Relaxed structures: P42/mnm GeO2(110) on P3121 BaZnO2(01-12)

4 cells of GeO2(110) on 1 of BaZnO2(01-12), with [001] along [2-1-10]; the film is strained by +1.9% and −2.2% in the plane and −0.4% along its normal. The learned potential PET-MAD placed the film on the substrate, for up to three pairs of terminations. DFT then relaxed up to 6 Å on each side of the interface, with the rest of the substrate held and the rest of the film rigid, and the same atoms of each slab alone.

The strained slab of P42/mnm GeO2(110) alone (48 Ge and 96 O atoms), relaxed in r2SCAN+rVV10:
144
Lattice="5.8628 0 0 0 12.1664 0 0 0 32" pbc="T T F"
O 2.589 5.204 7.004
O 5.521 5.205 7.006
O 2.587 11.28 7.006
O 5.518 11.278 7.008
O 1.129 1.02 8.107
O 4.061 1.019 8.114
O 1.129 3.296 8.112
O 4.06 3.294 8.118
Ge 1.125 5.202 8.053
Ge 4.055 5.2 8.052
O 1.129 7.108 8.112
O 4.061 7.108 8.111
O 1.128 9.38 8.109
O 4.062 9.377 8.108
Ge 1.123 11.284 8.053
Ge 4.052 11.283 8.053
Ge 2.594 2.157 8.391
Ge 5.526 2.157 8.393
Ge 2.594 8.243 8.39
Ge 5.527 8.243 8.394
O 2.59 5.203 9.449
O 5.521 5.204 9.449
O 2.587 11.287 9.449
O 5.517 11.281 9.445
O 2.594 2.16 10.175
O 5.52 2.157 10.178
O 2.595 8.233 10.173
O 5.523 8.241 10.178
Ge 2.591 5.199 11.298
Ge 5.523 5.197 11.298
Ge 2.589 11.282 11.299
Ge 5.522 11.284 11.297
O 1.126 0.315 11.362
O 4.054 0.315 11.361
Ge 1.127 2.158 11.414
Ge 4.057 2.159 11.416
O 1.127 3.999 11.358
O 4.057 4 11.357
O 1.124 6.398 11.366
O 4.058 6.398 11.365
Ge 1.128 8.242 11.417
Ge 4.057 8.242 11.418
O 1.123 10.085 11.369
O 4.056 10.086 11.368
O 2.592 2.162 12.563
O 5.524 2.162 12.563
O 2.592 8.245 12.563
O 5.524 8.245 12.563
O 2.592 5.2 13.243
O 5.524 5.2 13.243
O 2.592 11.284 13.243
O 5.524 11.284 13.243
O 1.127 0.979 14.449
O 4.059 0.979 14.449
O 1.127 7.063 14.449
O 4.059 7.063 14.449
Ge 2.592 2.162 14.452
Ge 5.524 2.162 14.452
O 1.126 3.344 14.454
O 4.058 3.344 14.454
Ge 1.127 5.203 14.452
Ge 4.058 5.203 14.452
Ge 2.592 8.245 14.452
Ge 5.524 8.245 14.452
O 1.126 9.427 14.454
O 4.058 9.427 14.454
Ge 1.127 11.287 14.452
Ge 4.058 11.287 14.452
O 2.592 5.204 15.661
O 5.524 5.204 15.661
O 2.592 11.287 15.661
O 5.524 11.287 15.661
O 2.592 2.159 16.341
O 5.524 2.159 16.341
O 2.592 8.242 16.341
O 5.524 8.242 16.341
Ge 1.127 2.162 17.549
Ge 4.058 2.162 17.549
O 1.127 4.021 17.546
O 4.059 4.021 17.546
Ge 2.592 5.203 17.549
Ge 5.524 5.203 17.549
Ge 1.127 8.245 17.549
Ge 4.058 8.245 17.549
O 1.127 10.104 17.546
O 4.059 10.104 17.546
Ge 2.592 11.286 17.549
Ge 5.524 11.286 17.549
O 1.126 0.302 17.551
O 4.058 0.302 17.551
O 1.126 6.386 17.551
O 4.058 6.386 17.551
O 2.592 2.162 18.758
O 5.524 2.162 18.758
O 2.592 8.245 18.758
O 5.524 8.245 18.758
O 2.592 5.2 19.438
O 5.524 5.2 19.438
O 2.592 11.284 19.438
O 5.524 11.284 19.438
O 1.127 0.96 20.64
O 4.058 0.96 20.64
O 1.126 3.358 20.645
O 4.058 3.358 20.645
Ge 1.126 5.201 20.585
Ge 4.058 5.201 20.585
O 1.127 7.044 20.64
O 4.058 7.044 20.64
O 1.126 9.441 20.645
O 4.058 9.441 20.645
Ge 1.126 11.284 20.585
Ge 4.058 11.284 20.585
Ge 2.592 2.159 20.701
Ge 5.523 2.159 20.701
Ge 2.592 8.243 20.701
Ge 5.523 8.243 20.701
O 2.592 5.202 21.825
O 5.523 5.202 21.825
O 2.592 11.286 21.825
O 5.523 11.286 21.825
O 2.593 2.156 22.559
O 5.524 2.156 22.559
O 2.593 8.239 22.559
O 5.524 8.239 22.559
Ge 2.59 5.2 23.608
Ge 5.521 5.2 23.608
Ge 2.59 11.283 23.608
Ge 5.521 11.283 23.608
O 1.124 0.247 23.912
O 4.056 0.247 23.912
Ge 1.123 2.158 23.942
Ge 4.054 2.158 23.942
O 1.126 4.068 23.904
O 4.057 4.068 23.904
O 1.124 6.33 23.912
O 4.056 6.33 23.912
Ge 1.123 8.241 23.942
Ge 4.054 8.241 23.942
O 1.126 10.151 23.904
O 4.057 10.151 23.904
O 2.588 2.161 24.997
O 5.52 2.161 24.997
O 2.588 8.244 24.997
O 5.52 8.244 24.997
